Relaxed structures from a DFT study of a vacancy of N at the 180° domain wall on (21-30) in wurtzite AlN

They can include metastable forms and reference structures, such as a clean host or a free molecule. Learned potentials proposed many of the starting structures, and made any amorphous part.

The defect with the wall at one place (Al108N107, charge +1), relaxed in r2SCAN+rVV10:
215
Lattice="9.9454 0 0 0 8.2116 0 -0.0002 2.931 27.5021" pbc="T T T"
N 2.641 0.24 0.374
N 7.614 0.24 0.374
Al 4.555 0.252 0.38
Al 9.528 0.251 0.379
N 0.154 1.983 0.714
Al 2.069 1.97 0.716
N 5.127 1.983 0.714
Al 7.042 1.97 0.716
N 2.638 5.526 1.398
Al 4.558 5.528 1.404
N 7.61 5.526 1.397
Al 9.53 5.528 1.403
N 0.168 7.278 1.711
Al 2.055 7.272 1.701
N 5.141 7.278 1.711
Al 7.027 7.272 1.7
N 2.652 2.589 2.39
Al 4.542 2.587 2.382
N 7.625 2.589 2.389
Al 9.515 2.587 2.382
N 0.166 4.34 2.73
Al 2.058 4.345 2.72
N 5.139 4.34 2.73
Al 7.03 4.345 2.719
N 2.648 7.865 3.403
Al 4.544 7.867 3.402
N 7.621 7.865 3.401
Al 9.517 7.867 3.402
N 0.162 1.414 3.744
Al 2.06 1.411 3.74
N 5.135 1.414 3.744
Al 7.032 1.411 3.738
N 2.649 4.929 4.423
Al 4.545 4.929 4.419
N 7.621 4.929 4.421
Al 9.518 4.929 4.418
Al 2.061 6.69 4.75
Al 7.033 6.69 4.747
N 0.162 6.689 4.758
N 5.135 6.69 4.758
N 2.648 1.998 5.439
Al 4.546 1.998 5.43
N 7.621 1.998 5.437
Al 9.519 1.998 5.43
N 0.162 3.757 5.779
Al 2.06 3.757 5.769
N 5.135 3.757 5.779
Al 7.032 3.757 5.766
Al 4.546 7.276 6.444
Al 9.519 7.276 6.443
N 2.648 7.276 6.454
N 7.621 7.276 6.45
N 0.162 0.823 6.793
Al 2.059 0.823 6.783
N 5.134 0.824 6.792
Al 7.032 0.823 6.78
N 2.647 4.344 7.475
Al 4.545 4.344 7.463
N 7.62 4.344 7.471
Al 9.519 4.343 7.462
N 0.162 6.104 7.811
Al 2.059 6.104 7.796
N 5.132 6.105 7.809
Al 7.028 6.104 7.789
N 2.646 1.407 8.489
Al 4.543 1.41 8.473
N 7.619 1.407 8.485
Al 9.517 1.41 8.472
N 0.161 3.167 8.828
Al 2.058 3.165 8.811
N 5.13 3.169 8.829
Al 7.026 3.164 8.803
N 2.648 6.692 9.508
Al 4.542 6.689 9.495
N 7.623 6.694 9.495
Al 9.51 6.693 9.489
N 0.164 8.445 9.844
Al 2.055 8.448 9.837
N 5.133 8.446 9.841
Al 7.023 8.446 9.829
N 2.652 3.756 10.523
Al 4.542 3.761 10.517
N 7.623 3.753 10.51
Al 9.504 3.758 10.505
N 0.14 5.504 10.835
Al 2.069 5.5 10.814
N 5.126 5.509 10.835
Al 7.043 5.501 10.799
N 7.61 9.046 11.512
N 2.633 9.055 11.522
Al 4.552 9.064 11.502
Al 9.519 9.063 11.498
Al 2.063 2.576 11.841
Al 7.042 2.567 11.826
N 0.141 2.59 11.858
N 5.131 2.583 11.858
Al 0.244 6.139 12.575
N 2.14 6.102 12.618
Al 5.23 6.116 12.598
N 7.17 6.099 12.596
Al 2.74 7.84 12.947
N 4.656 7.842 12.94
Al 7.704 7.846 12.944
N 9.619 7.846 12.956
Al 0.236 3.169 13.627
N 2.142 3.199 13.633
Al 5.229 3.18 13.627
N 7.176 3.179 13.615
Al 2.763 4.93 13.931
N 4.652 4.932 13.935
Al 7.677 4.925 13.923
Al 0.277 8.461 14.613
N 2.161 8.462 14.617
Al 5.237 8.454 14.61
N 7.129 8.457 14.615
N 4.646 2.001 14.948
Al 2.753 2.008 14.956
Al 7.722 1.996 14.961
N 9.614 2.007 14.96
N 2.161 5.522 15.622
Al 5.242 5.523 15.636
N 7.163 5.517 15.616
Al 0.293 5.548 15.707
Al 2.761 7.29 15.976
N 4.656 7.278 15.966
Al 7.721 7.287 15.974
N 9.622 7.283 15.959
N 2.167 2.586 16.647
N 7.135 2.584 16.644
Al 0.275 2.581 16.662
Al 5.238 2.583 16.655
Al 2.76 4.34 16.995
N 4.657 4.349 16.976
Al 7.72 4.338 16.994
N 9.622 4.343 16.973
Al 0.269 7.87 17.68
N 2.164 7.864 17.658
Al 5.24 7.864 17.672
N 7.139 7.862 17.657
Al 2.755 9.623 18.012
N 4.651 9.623 17.998
Al 7.721 9.623 18.011
N 9.621 9.625 17.997
Al 0.269 4.933 18.697
N 2.164 4.931 18.671
Al 5.24 4.932 18.687
N 7.138 4.931 18.671
Al 2.754 6.691 19.026
N 4.651 6.691 19.013
Al 7.724 6.69 19.025
N 9.623 6.69 19.011
Al 0.266 10.208 19.706
N 2.162 10.209 19.692
Al 5.237 10.209 19.704
N 7.135 10.209 19.692
Al 2.752 3.756 20.04
N 4.649 3.758 20.027
Al 7.722 3.756 20.04
N 9.62 3.757 20.026
Al 0.265 7.277 20.72
N 2.162 7.276 20.707
Al 5.237 7.277 20.719
N 7.135 7.276 20.707
N 4.648 9.036 21.047
N 9.62 9.035 21.047
Al 2.751 9.035 21.058
Al 7.722 9.035 21.058
Al 0.263 4.343 21.734
N 2.161 4.343 21.721
Al 5.236 4.343 21.733
N 7.134 4.344 21.722
Al 2.75 6.102 22.071
N 4.647 6.102 22.062
Al 7.722 6.102 22.071
N 9.62 6.102 22.061
N 2.161 9.622 22.742
N 7.133 9.622 22.742
Al 0.262 9.621 22.752
Al 5.234 9.622 22.752
Al 2.751 3.171 23.083
N 4.647 3.171 23.077
Al 7.723 3.17 23.083
N 9.619 3.171 23.077
Al 0.263 6.689 23.762
N 2.16 6.686 23.756
Al 5.236 6.689 23.762
N 7.133 6.686 23.756
Al 2.751 8.444 24.099
N 4.647 8.447 24.098
Al 7.723 8.444 24.099
N 9.62 8.446 24.097
Al 0.265 3.755 24.781
N 2.156 3.76 24.77
Al 5.237 3.755 24.781
N 7.129 3.76 24.77
Al 2.753 5.513 25.119
N 4.643 5.511 25.11
Al 7.726 5.513 25.119
N 9.616 5.511 25.11
Al 0.268 9.04 25.801
N 2.154 9.034 25.789
Al 5.24 9.04 25.801
N 7.127 9.034 25.789
Al 2.737 10.783 26.098
N 4.657 10.786 26.102
Al 7.71 10.783 26.097
N 9.63 10.786 26.102
Al 0.253 6.13 26.785
N 2.168 6.117 26.786
Al 5.226 6.13 26.785
N 7.141 6.117 26.785
Al 2.739 7.849 27.122
Al 7.712 7.849 27.121
N 4.654 7.86 27.126
N 9.627 7.86 27.125

The defect with the wall at one place (Al108N107, charge +1), relaxed in r2SCAN+rVV10:
215
Lattice="9.9454 0 0 0 8.2116 0 -0.0002 2.931 27.5021" pbc="T T T"
N 2.642 0.239 0.375
N 7.615 0.239 0.375
Al 4.556 0.251 0.38
Al 9.529 0.251 0.38
N 0.155 1.983 0.715
Al 2.07 1.97 0.717
N 5.128 1.983 0.715
Al 7.043 1.97 0.717
N 2.639 5.525 1.398
Al 4.559 5.528 1.403
N 7.612 5.525 1.398
Al 9.532 5.528 1.403
N 0.169 7.278 1.712
Al 2.056 7.271 1.701
N 5.142 7.278 1.712
Al 7.029 7.271 1.701
N 2.653 2.588 2.391
Al 4.544 2.587 2.383
N 7.626 2.588 2.391
Al 9.517 2.586 2.383
N 0.168 4.34 2.731
Al 2.06 4.345 2.72
N 5.141 4.34 2.73
Al 7.032 4.345 2.72
N 2.65 7.864 3.404
Al 4.547 7.867 3.404
N 7.623 7.864 3.404
Al 9.519 7.867 3.404
N 0.164 1.413 3.745
Al 2.062 1.411 3.741
N 5.137 1.413 3.745
Al 7.035 1.411 3.74
N 2.651 4.929 4.423
Al 4.548 4.929 4.419
N 7.624 4.929 4.423
Al 9.521 4.929 4.419
N 0.165 6.689 4.761
Al 2.064 6.689 4.752
N 5.138 6.689 4.76
Al 7.037 6.689 4.752
N 2.651 1.997 5.44
Al 4.549 1.997 5.432
N 7.624 1.997 5.44
Al 9.522 1.997 5.432
N 0.166 3.756 5.779
Al 2.063 3.757 5.769
N 5.138 3.757 5.778
Al 7.036 3.756 5.768
Al 4.55 7.276 6.446
Al 9.523 7.276 6.447
N 2.651 7.276 6.456
N 7.625 7.275 6.457
N 0.165 0.823 6.797
Al 2.063 0.823 6.785
N 5.138 0.824 6.795
Al 7.035 0.822 6.784
N 2.652 4.344 7.473
Al 4.549 4.343 7.461
N 7.625 4.343 7.471
Al 9.523 4.342 7.462
N 0.166 6.101 7.815
Al 2.065 6.103 7.8
N 5.139 6.102 7.811
Al 7.036 6.101 7.799
N 2.65 1.41 8.491
Al 4.549 1.41 8.478
N 7.624 1.408 8.491
Al 9.523 1.409 8.479
N 0.166 3.17 8.828
Al 2.063 3.17 8.812
N 5.136 3.171 8.826
Al 7.031 3.167 8.806
N 2.65 6.688 9.508
Al 4.549 6.69 9.49
N 7.627 6.684 9.51
Al 9.523 6.694 9.49
Al 2.063 8.448 9.831
N 5.134 8.447 9.845
Al 7.03 8.443 9.826
N 0.165 8.449 9.852
N 2.655 3.761 10.521
Al 4.547 3.753 10.512
N 7.627 3.757 10.513
Al 9.514 3.751 10.506
Al 7.032 5.504 10.84
N 0.17 5.504 10.867
Al 2.067 5.513 10.851
N 5.147 5.512 10.86
N 2.651 9.043 11.541
Al 4.541 9.04 11.532
N 7.631 9.025 11.534
Al 9.513 9.04 11.534
Al 2.066 2.581 11.837
N 5.13 2.573 11.848
Al 7.046 2.563 11.818
N 0.139 2.585 11.86
N 2.641 6.119 12.534
Al 4.554 6.137 12.513
N 7.644 6.103 12.549
Al 9.529 6.144 12.5
N 0.154 7.851 12.877
Al 2.077 7.855 12.863
N 5.136 7.858 12.866
Al 7.045 7.86 12.865
Al 0.231 3.199 13.623
N 2.142 3.2 13.627
Al 5.223 3.171 13.615
N 7.163 3.166 13.608
Al 2.764 4.91 13.959
N 4.689 4.919 13.951
Al 7.569 4.911 13.951
Al 0.257 8.474 14.647
N 2.17 8.47 14.638
Al 5.222 8.462 14.647
N 7.146 8.461 14.639
N 4.638 2.003 14.947
Al 2.749 2.003 14.952
Al 7.725 1.992 14.958
N 9.61 2.017 14.953
N 2.148 5.524 15.615
Al 5.232 5.525 15.642
N 7.142 5.524 15.631
Al 0.274 5.533 15.662
Al 2.751 7.292 15.968
N 4.642 7.274 15.968
Al 7.72 7.29 15.972
N 9.613 7.272 15.954
N 2.162 2.589 16.643
N 7.13 2.588 16.64
Al 0.27 2.587 16.659
Al 5.233 2.588 16.655
Al 2.75 4.342 16.995
Al 7.717 4.338 16.998
N 9.616 4.348 16.967
N 4.646 4.35 16.98
Al 0.265 7.865 17.676
N 2.158 7.862 17.656
Al 5.235 7.865 17.675
N 7.133 7.862 17.658
Al 2.748 9.623 18.007
N 4.646 9.624 17.994
Al 7.716 9.623 18.007
N 9.617 9.622 17.99
Al 0.264 4.934 18.689
N 2.158 4.933 18.67
Al 5.234 4.933 18.688
N 7.133 4.931 18.672
Al 2.749 6.692 19.024
N 4.646 6.691 19.014
Al 7.719 6.691 19.025
N 9.617 6.69 19.009
Al 0.262 10.208 19.701
N 2.158 10.209 19.689
Al 5.233 10.209 19.702
N 7.132 10.209 19.689
Al 2.748 3.756 20.038
N 4.645 3.758 20.027
Al 7.719 3.756 20.039
N 9.617 3.757 20.022
Al 0.261 7.277 20.718
N 2.158 7.277 20.706
Al 5.234 7.277 20.719
N 7.132 7.276 20.707
N 4.645 9.037 21.046
N 9.617 9.036 21.044
Al 2.747 9.036 21.055
Al 7.719 9.036 21.055
Al 0.261 4.343 21.73
N 2.158 4.343 21.72
Al 5.233 4.343 21.732
N 7.131 4.343 21.721
Al 2.747 6.102 22.069
N 4.645 6.102 22.061
Al 7.72 6.102 22.07
N 9.617 6.102 22.059
Al 0.26 9.622 22.749
N 2.159 9.622 22.74
Al 5.232 9.622 22.75
N 7.132 9.622 22.741
Al 2.748 3.171 23.081
N 4.645 3.171 23.077
Al 7.721 3.17 23.081
N 9.618 3.171 23.075
Al 0.262 6.688 23.76
N 2.159 6.686 23.755
Al 5.234 6.689 23.761
N 7.132 6.686 23.756
Al 2.75 8.444 24.097
N 4.646 8.447 24.096
Al 7.722 8.444 24.097
N 9.619 8.446 24.096
Al 0.264 3.755 24.78
N 2.156 3.759 24.769
Al 5.237 3.755 24.78
N 7.128 3.759 24.769
Al 2.752 5.513 25.118
N 4.643 5.511 25.11
Al 7.725 5.513 25.118
N 9.616 5.511 25.109
Al 0.267 9.04 25.799
N 2.154 9.033 25.788
Al 5.24 9.04 25.8
N 7.127 9.033 25.788
Al 2.737 10.783 26.097
N 4.657 10.786 26.102
Al 7.71 10.783 26.097
N 9.63 10.786 26.102
Al 0.253 6.129 26.784
N 2.168 6.117 26.785
Al 5.226 6.129 26.785
N 7.141 6.117 26.786
Al 2.74 7.849 27.121
Al 7.712 7.849 27.121
N 4.654 7.86 27.125
N 9.627 7.86 27.125

The defect with the wall at one place (Al108N107, charge +1), relaxed in r2SCAN+rVV10:
215
Lattice="9.9454 0 0 0 8.2116 0 -0.0002 2.931 27.5021" pbc="T T T"
N 2.644 0.24 0.376
N 7.617 0.24 0.376
Al 4.559 0.251 0.381
Al 9.532 0.251 0.381
N 0.158 1.983 0.716
Al 2.073 1.971 0.717
N 5.13 1.983 0.716
Al 7.046 1.971 0.718
N 2.642 5.526 1.399
Al 4.562 5.529 1.405
N 7.615 5.526 1.399
Al 9.535 5.528 1.405
N 0.172 7.278 1.714
Al 2.059 7.272 1.703
N 5.145 7.278 1.713
Al 7.032 7.272 1.703
N 2.657 2.589 2.392
Al 4.548 2.588 2.384
N 7.63 2.589 2.392
Al 9.52 2.587 2.384
N 0.172 4.341 2.732
Al 2.063 4.346 2.722
N 5.144 4.341 2.732
Al 7.036 4.346 2.722
N 2.654 7.866 3.405
Al 4.551 7.868 3.405
N 7.627 7.865 3.405
Al 9.523 7.867 3.405
N 0.168 1.414 3.746
Al 2.066 1.412 3.741
N 5.141 1.414 3.745
Al 7.039 1.412 3.741
N 2.656 4.93 4.424
Al 4.552 4.93 4.42
N 7.628 4.93 4.424
Al 9.525 4.93 4.421
N 0.169 6.69 4.763
Al 2.068 6.69 4.752
N 5.142 6.69 4.761
Al 7.041 6.69 4.753
N 2.656 1.999 5.44
Al 4.554 1.999 5.432
N 7.629 1.999 5.441
Al 9.527 1.999 5.433
N 0.17 3.758 5.781
Al 2.068 3.758 5.77
N 5.143 3.758 5.78
Al 7.041 3.758 5.771
Al 4.555 7.277 6.447
Al 9.527 7.277 6.448
N 2.657 7.276 6.456
N 7.63 7.276 6.458
N 0.171 0.824 6.796
Al 2.068 0.824 6.784
N 5.143 0.825 6.794
Al 7.041 0.825 6.784
N 2.657 4.345 7.474
Al 4.555 4.345 7.463
N 7.63 4.345 7.475
Al 9.527 4.344 7.464
N 0.171 6.104 7.819
Al 2.069 6.104 7.8
N 5.143 6.104 7.813
Al 7.041 6.104 7.801
N 2.657 1.411 8.488
Al 4.555 1.411 8.477
N 7.63 1.411 8.489
Al 9.527 1.411 8.478
N 0.172 3.17 8.83
Al 2.07 3.169 8.814
N 5.143 3.17 8.828
Al 7.039 3.169 8.813
N 2.655 6.69 9.509
Al 4.556 6.692 9.494
N 7.631 6.691 9.512
Al 9.526 6.696 9.496
Al 2.068 8.451 9.829
N 5.143 8.452 9.844
Al 7.038 8.453 9.831
N 0.17 8.453 9.851
N 2.659 3.755 10.521
Al 4.557 3.756 10.508
N 7.628 3.756 10.52
Al 9.521 3.753 10.504
Al 2.069 5.508 10.838
Al 7.036 5.511 10.842
N 0.171 5.508 10.874
N 5.141 5.516 10.863
N 2.659 9.041 11.535
Al 4.554 9.035 11.53
N 7.635 9.044 11.538
Al 9.521 9.038 11.533
N 0.176 2.592 11.881
Al 2.066 2.581 11.86
N 5.149 2.581 11.878
Al 7.042 2.588 11.87
N 2.648 6.105 12.549
Al 4.555 6.116 12.543
Al 9.511 6.126 12.528
N 7.64 6.099 12.562
N 0.159 7.845 12.872
Al 2.082 7.862 12.854
N 5.13 7.854 12.865
Al 7.049 7.862 12.857
Al 4.565 3.184 13.541
N 7.643 3.214 13.546
Al 9.554 3.212 13.544
N 2.624 3.179 13.55
Al 2.212 4.922 13.889
N 5.1 4.929 13.891
Al 7.023 4.923 13.882
Al 0.261 8.472 14.642
N 2.17 8.452 14.634
Al 5.231 8.463 14.643
N 7.148 8.464 14.633
Al 2.744 1.964 14.991
N 4.654 1.983 14.973
Al 7.721 1.983 14.982
N 9.643 2.001 14.97
N 2.141 5.519 15.631
N 7.148 5.53 15.65
Al 0.253 5.537 15.695
Al 5.23 5.532 15.677
Al 2.755 7.285 15.968
N 4.637 7.275 15.967
Al 7.72 7.28 15.965
N 9.613 7.275 15.954
N 7.13 2.593 16.644
Al 0.272 2.584 16.657
N 2.158 2.587 16.65
Al 5.239 2.587 16.651
Al 2.75 4.334 16.996
N 4.636 4.345 16.982
Al 7.716 4.347 16.989
N 9.613 4.34 16.974
Al 0.263 7.868 17.678
N 2.158 7.86 17.654
Al 5.237 7.868 17.675
N 7.134 7.866 17.655
Al 2.751 9.619 18.015
N 4.647 9.625 17.998
Al 7.718 9.624 18.01
N 9.617 9.624 17.995
Al 0.262 4.932 18.695
N 2.156 4.93 18.669
Al 5.234 4.931 18.692
N 7.132 4.93 18.674
Al 2.748 6.69 19.024
N 4.646 6.691 19.012
Al 7.716 6.691 19.022
N 9.617 6.689 19.009
Al 0.26 10.207 19.704
N 2.158 10.208 19.692
Al 5.234 10.209 19.704
N 7.131 10.209 19.692
Al 2.747 3.756 20.04
N 4.644 3.757 20.029
Al 7.718 3.757 20.04
N 9.617 3.756 20.026
Al 0.26 7.276 20.718
N 2.158 7.276 20.706
Al 5.234 7.277 20.719
N 7.131 7.276 20.706
N 4.645 9.036 21.047
N 9.617 9.035 21.046
Al 2.747 9.035 21.058
Al 7.719 9.035 21.057
Al 0.26 4.342 21.733
N 2.158 4.343 21.721
Al 5.233 4.343 21.734
N 7.131 4.343 21.723
Al 2.747 6.102 22.07
N 4.645 6.102 22.062
Al 7.72 6.102 22.07
N 9.618 6.102 22.061
N 2.159 9.622 22.742
N 7.132 9.622 22.742
Al 0.26 9.621 22.751
Al 5.233 9.622 22.752
Al 2.749 3.17 23.083
N 4.646 3.171 23.079
Al 7.721 3.17 23.083
N 9.618 3.171 23.078
Al 0.262 6.689 23.762
N 2.16 6.686 23.756
Al 5.235 6.689 23.762
N 7.133 6.686 23.757
Al 2.751 8.444 24.099
N 4.647 8.447 24.098
Al 7.723 8.445 24.099
N 9.62 8.446 24.098
Al 0.265 3.755 24.782
N 2.157 3.76 24.77
Al 5.238 3.755 24.782
N 7.129 3.759 24.771
Al 2.753 5.513 25.119
N 4.644 5.512 25.111
Al 7.726 5.513 25.119
N 9.617 5.511 25.11
Al 0.269 9.04 25.801
N 2.155 9.034 25.79
Al 5.242 9.04 25.801
N 7.128 9.034 25.79
Al 2.739 10.784 26.099
N 4.659 10.786 26.104
Al 7.711 10.783 26.099
N 9.632 10.786 26.103
Al 0.255 6.129 26.786
N 2.17 6.117 26.786
Al 5.228 6.13 26.786
N 7.143 6.117 26.787
Al 2.742 7.849 27.123
Al 7.715 7.849 27.123
N 4.656 7.86 27.127
N 9.629 7.86 27.127

The defect with the wall at one place (Al108N107, charge +1), relaxed in r2SCAN+rVV10:
215
Lattice="9.9454 0 0 0 8.2116 0 -0.0002 2.931 27.5021" pbc="T T T"
N 2.644 0.24 0.376
N 7.617 0.24 0.376
Al 4.559 0.252 0.38
Al 9.532 0.251 0.381
N 0.157 1.983 0.716
Al 2.073 1.971 0.718
N 5.13 1.983 0.716
Al 7.046 1.971 0.718
N 2.642 5.527 1.399
Al 4.562 5.529 1.405
N 7.615 5.527 1.4
Al 9.535 5.529 1.405
N 0.172 7.279 1.714
Al 2.059 7.272 1.702
N 5.145 7.279 1.713
Al 7.032 7.272 1.702
N 2.657 2.589 2.392
Al 4.547 2.588 2.384
N 7.63 2.589 2.392
Al 9.52 2.588 2.384
N 0.171 4.341 2.733
Al 2.063 4.346 2.722
N 5.144 4.341 2.732
Al 7.036 4.346 2.722
N 2.654 7.866 3.405
Al 4.55 7.868 3.404
N 7.627 7.866 3.405
Al 9.523 7.868 3.405
N 0.168 1.415 3.747
Al 2.066 1.412 3.741
N 5.141 1.414 3.746
Al 7.039 1.412 3.741
N 2.655 4.93 4.424
Al 4.552 4.931 4.42
N 7.628 4.93 4.425
Al 9.524 4.93 4.421
N 0.169 6.69 4.763
Al 2.068 6.691 4.752
N 5.142 6.691 4.76
Al 7.041 6.691 4.753
N 2.656 1.999 5.44
Al 4.554 1.999 5.432
N 7.629 1.999 5.441
Al 9.526 1.999 5.433
N 0.17 3.758 5.782
Al 2.068 3.758 5.77
N 5.143 3.758 5.78
Al 7.04 3.758 5.771
Al 4.554 7.278 6.445
Al 9.527 7.277 6.449
N 2.656 7.277 6.456
N 7.63 7.277 6.457
N 0.17 0.825 6.798
Al 2.068 0.825 6.785
N 5.143 0.825 6.795
Al 7.04 0.825 6.785
N 2.657 4.345 7.474
Al 4.554 4.345 7.462
N 7.63 4.345 7.475
Al 9.526 4.345 7.465
N 0.17 6.104 7.819
Al 2.068 6.104 7.798
N 5.143 6.105 7.811
Al 7.041 6.104 7.8
N 2.656 1.412 8.489
Al 4.554 1.412 8.476
N 7.629 1.412 8.491
Al 9.526 1.412 8.479
N 0.171 3.172 8.833
Al 2.07 3.171 8.814
N 5.142 3.172 8.828
Al 7.039 3.17 8.814
N 2.655 6.691 9.506
Al 4.554 6.693 9.489
N 7.631 6.691 9.509
Al 9.525 6.695 9.496
Al 2.069 8.451 9.831
N 5.142 8.45 9.843
Al 7.039 8.451 9.833
N 0.17 8.453 9.851
N 2.657 3.759 10.523
Al 4.557 3.758 10.51
N 7.629 3.758 10.522
Al 9.522 3.756 10.509
Al 2.068 5.514 10.838
Al 7.039 5.516 10.842
N 0.17 5.513 10.877
N 5.144 5.52 10.857
N 2.652 9.037 11.537
Al 4.553 9.038 11.523
N 7.63 9.036 11.541
Al 9.522 9.037 11.528
N 0.169 2.597 11.889
Al 2.067 2.583 11.856
N 5.143 2.584 11.876
Al 7.038 2.583 11.86
N 2.653 6.115 12.542
Al 4.562 6.116 12.533
Al 9.517 6.113 12.541
N 7.636 6.101 12.562
N 0.172 7.849 12.899
Al 2.063 7.873 12.889
N 5.145 7.862 12.888
Al 7.034 7.871 12.893
N 2.655 3.163 13.565
Al 4.559 3.157 13.566
N 7.637 3.19 13.57
Al 9.515 3.176 13.57
Al 2.271 4.927 13.886
N 5.084 4.926 13.885
Al 7.02 4.925 13.874
N 2.64 8.467 14.56
Al 4.56 8.475 14.561
N 7.62 8.474 14.561
Al 9.527 8.488 14.559
N 0.16 2.017 14.895
Al 2.075 1.983 14.906
N 5.132 1.995 14.9
Al 7.045 1.99 14.906
N 2.144 5.511 15.624
N 7.14 5.522 15.644
Al 0.256 5.533 15.666
Al 5.229 5.534 15.673
Al 2.737 7.263 15.999
N 4.646 7.259 15.99
Al 7.708 7.255 15.995
N 9.633 7.258 15.973
Al 0.253 2.594 16.692
N 2.171 2.59 16.672
Al 5.224 2.595 16.689
N 7.145 2.597 16.673
Al 2.753 4.328 16.995
N 4.634 4.348 16.982
Al 7.72 4.34 16.984
N 9.613 4.348 16.966
Al 0.265 7.864 17.67
N 2.152 7.863 17.659
Al 5.238 7.866 17.67
N 7.13 7.868 17.658
Al 2.752 9.62 18.009
N 4.642 9.619 18.002
Al 7.72 9.625 18.007
N 9.613 9.617 17.997
Al 0.262 4.938 18.691
N 2.157 4.934 18.667
Al 5.236 4.935 18.692
N 7.133 4.933 18.67
Al 2.75 6.69 19.029
N 4.646 6.693 19.015
Al 7.718 6.691 19.026
N 9.616 6.692 19.011
Al 0.262 10.206 19.706
N 2.158 10.206 19.692
Al 5.235 10.208 19.708
N 7.132 10.207 19.693
Al 2.746 3.756 20.037
N 4.644 3.757 20.027
Al 7.718 3.756 20.037
N 9.618 3.756 20.021
Al 0.26 7.277 20.719
N 2.158 7.276 20.707
Al 5.234 7.277 20.72
N 7.131 7.277 20.708
N 4.645 9.036 21.049
N 9.617 9.035 21.048
Al 2.747 9.036 21.058
Al 7.719 9.036 21.058
Al 0.26 4.342 21.73
N 2.158 4.343 21.72
Al 5.234 4.343 21.733
N 7.132 4.343 21.721
Al 2.748 6.102 22.071
N 4.645 6.102 22.063
Al 7.72 6.102 22.071
N 9.618 6.101 22.061
N 2.159 9.622 22.743
N 7.132 9.622 22.744
Al 0.261 9.621 22.752
Al 5.233 9.622 22.753
Al 2.749 3.171 23.082
N 4.646 3.171 23.078
Al 7.722 3.171 23.082
N 9.618 3.171 23.076
Al 0.262 6.688 23.762
N 2.16 6.686 23.757
Al 5.235 6.689 23.763
N 7.133 6.686 23.757
Al 2.751 8.444 24.099
N 4.647 8.446 24.099
Al 7.723 8.444 24.099
N 9.62 8.446 24.098
Al 0.265 3.755 24.781
N 2.157 3.76 24.77
Al 5.238 3.755 24.782
N 7.13 3.76 24.77
Al 2.753 5.513 25.119
N 4.644 5.511 25.111
Al 7.726 5.513 25.119
N 9.617 5.511 25.111
Al 0.269 9.04 25.801
N 2.155 9.034 25.79
Al 5.242 9.04 25.802
N 7.128 9.034 25.79
Al 2.739 10.784 26.098
N 4.659 10.786 26.103
Al 7.711 10.784 26.099
N 9.632 10.786 26.103
Al 0.255 6.13 26.786
N 2.17 6.117 26.787
Al 5.228 6.13 26.786
N 7.143 6.117 26.787
Al 2.742 7.849 27.123
Al 7.715 7.849 27.123
N 4.656 7.86 27.127
N 9.629 7.86 27.127
